Relaxed crystal structures

BaLa3Se4 (P63/mmc), relaxed in r2SCAN+rVV10:
{"group": "P6_3/mmc", "cell": {"a": 4.345, "c": 29.068}, "sites": [["Ba", "2c", "1/3", "2/3", 0.25], ["La", "2a", 0, 0, 0], ["La", "4f", "1/3", "2/3", 0.6183], ["Se", "4e", 0, 0, 0.1788], ["Se", "4f", "1/3", "2/3", 0.0597]]}

Ba2YInSe5 (Cmc21), relaxed in r2SCAN+rVV10:
{"group": "Cmc2_1", "cell": {"a": 4.27, "b": 18.811, "c": 13.322}, "sites": [["Ba", "4a", 0, 0.1172, 0], ["Ba", "4a", 0, 0.1325, 0.3679], ["Y", "4a", 0, 0.2107, 0.6639], ["In", "4a", 0, 0.4482, 0.2449], ["Se", "4a", 0, 0.05, 0.6314], ["Se", "4a", 0, 0.291, 0.0238], ["Se", "4a", 0, 0.3129, 0.3127], ["Se", "4a", 0, 0.3568, 0.6813], ["Se", "4a", 0, 0.4948, 0.9163]]}

Ba2YInSe5 (Cmc21), relaxed in r2SCANh:
{"group": "Cmc2_1", "cell": {"a": 4.283, "b": 18.994, "c": 13.435}, "sites": [["Ba", "4a", 0, 0.1174, 0], ["Ba", "4a", 0, 0.132, 0.3661], ["Y", "4a", 0, 0.2105, 0.6614], ["In", "4a", 0, 0.446, 0.2447], ["Se", "4a", 0, 0.0505, 0.633], ["Se", "4a", 0, 0.2908, 0.0222], ["Se", "4a", 0, 0.3126, 0.3095], ["Se", "4a", 0, 0.3552, 0.68], ["Se", "4a", 0, 0.4958, 0.9131]]}

BaSm2Se4 (Pnma), relaxed in r2SCAN+rVV10:
{"group": "Pnma", "cell": {"a": 12.771, "b": 4.26, "c": 15.315}, "sites": [["Ba", "4c", 0.2438, 0.25, 0.1624], ["Sm", "4c", 0.0722, 0.25, 0.3927], ["Sm", "4c", 0.0772, 0.25, 0.8984], ["Se", "4c", 0.0823, 0.25, 0.5801], ["Se", "4c", 0.2905, 0.25, 0.8292], ["Se", "4c", 0.3687, 0.25, 0.5237], ["Se", "4c", 0.4804, 0.25, 0.2826]]}

BaEr2Se4 (Pnma), relaxed in r2SCAN+rVV10:
{"group": "Pnma", "cell": {"a": 12.664, "b": 4.136, "c": 14.964}, "sites": [["Ba", "4c", 0.2403, 0.25, 0.1653], ["Er", "4c", 0.0633, 0.25, 0.3914], ["Er", "4c", 0.0796, 0.25, 0.9006], ["Se", "4c", 0.0855, 0.25, 0.5766], ["Se", "4c", 0.294, 0.25, 0.8398], ["Se", "4c", 0.3749, 0.25, 0.5252], ["Se", "4c", 0.4754, 0.25, 0.2832]]}

BaYCuSe3 (Cmcm), relaxed in r2SCAN+rVV10:
{"group": "Cmcm", "cell": {"a": 4.148, "b": 13.908, "c": 10.591}, "sites": [["Ba", "4c", 0, 0.2538, 0.25], ["Y", "4a", 0, 0, 0], ["Cu", "4c", 0, 0.533, 0.25], ["Se", "4c", 0, 0.9321, 0.25], ["Se", "8f", 0, 0.3648, 0.5616]]}

BaLaCuSe3 (Pnma), relaxed in r2SCAN+rVV10:
{"group": "Pnma", "cell": {"a": 11.218, "b": 4.275, "c": 13.792}, "sites": [["Ba", "4c", 0.2188, 0.25, 0.005], ["La", "4c", 0.4873, 0.25, 0.7655], ["Cu", "4c", 0.2623, 0.25, 0.2831], ["Se", "4c", 0.0965, 0.25, 0.399], ["Se", "4c", 0.2435, 0.25, 0.6821], ["Se", "4c", 0.4467, 0.25, 0.3795]]}

BaCuScSe3 (Cmcm), relaxed in r2SCAN+rVV10:
{"group": "Cmcm", "cell": {"a": 4.041, "b": 13.82, "c": 10.194}, "sites": [["Ba", "4c", 0, 0.2526, 0.25], ["Sc", "4a", 0, 0, 0], ["Cu", "4c", 0, 0.5336, 0.25], ["Se", "4c", 0, 0.9345, 0.25], ["Se", "8f", 0, 0.3698, 0.5524]]}

Ba2CdSe3 (Pnma), relaxed in r2SCAN+rVV10:
{"group": "Pnma", "cell": {"a": 9.241, "b": 4.5, "c": 17.914}, "sites": [["Ba", "4c", 0.0763, 0.25, 0.2143], ["Ba", "4c", 0.2405, 0.25, 0.9595], ["Cd", "4c", 0.1251, 0.25, 0.6332], ["Se", "4c", 0.0137, 0.25, 0.4039], ["Se", "4c", 0.1889, 0.25, 0.7772], ["Se", "4c", 0.3835, 0.25, 0.5718]]}

BaGa2Se4 (Cccm), relaxed in r2SCAN+rVV10:
{"group": "Cccm", "cell": {"a": 6.269, "b": 11.285, "c": 11.334}, "sites": [["Ba", "4a", 0, 0, 0.25], ["Ga", "8l", 0.0007, 0.2573, 0], ["Se", "8k", 0.25, 0.25, 0.163], ["Se", "8l", 0.2405, 0.9131, 0]]}

Ba2SmInSe5 (Cmc21), relaxed in r2SCAN+rVV10:
{"group": "Cmc2_1", "cell": {"a": 4.302, "b": 18.905, "c": 13.325}, "sites": [["Ba", "4a", 0, 0.1164, 0], ["Ba", "4a", 0, 0.1312, 0.3675], ["Sm", "4a", 0, 0.211, 0.6646], ["In", "4a", 0, 0.4486, 0.2449], ["Se", "4a", 0, 0.0481, 0.6322], ["Se", "4a", 0, 0.2909, 0.021], ["Se", "4a", 0, 0.3143, 0.3158], ["Se", "4a", 0, 0.3588, 0.6813], ["Se", "4a", 0, 0.4948, 0.9166]]}

Ba2BiInSe5 (Cmc21), relaxed in r2SCAN+rVV10:
{"group": "Cmc2_1", "cell": {"a": 4.325, "b": 19.093, "c": 13.23}, "sites": [["Ba", "4a", 0, 0.1134, 0], ["Ba", "4a", 0, 0.129, 0.3735], ["Bi", "4a", 0, 0.2163, 0.6632], ["In", "4a", 0, 0.442, 0.2438], ["Se", "4a", 0, 0.045, 0.6322], ["Se", "4a", 0, 0.2847, 0.0177], ["Se", "4a", 0, 0.3125, 0.32], ["Se", "4a", 0, 0.3585, 0.6843], ["Se", "4a", 0, 0.4957, 0.914]]}

Ba2LaInSe5 (Cmc21), relaxed in r2SCAN+rVV10:
{"group": "Cmc2_1", "cell": {"a": 4.37, "b": 19.095, "c": 13.321}, "sites": [["Ba", "4a", 0, 0.1146, 0], ["Ba", "4a", 0, 0.1286, 0.3656], ["La", "4a", 0, 0.2104, 0.6642], ["In", "4a", 0, 0.4498, 0.2455], ["Se", "4a", 0, 0.0453, 0.6342], ["Se", "4a", 0, 0.2908, 0.015], ["Se", "4a", 0, 0.3173, 0.3191], ["Se", "4a", 0, 0.3616, 0.6806], ["Se", "4a", 0, 0.4944, 0.9178]]}

BaB2Se6 (Cmce), relaxed in r2SCAN+rVV10:
{"group": "Cmce", "cell": {"a": 11.275, "b": 7.69, "c": 10.298}, "sites": [["Ba", "4a", 0, 0, 0], ["B", "8d", 0.3865, 0, 0], ["Se", "8f", 0, 0.101, 0.3602], ["Se", "16g", 0.2092, 0.1849, 0.5944]]}
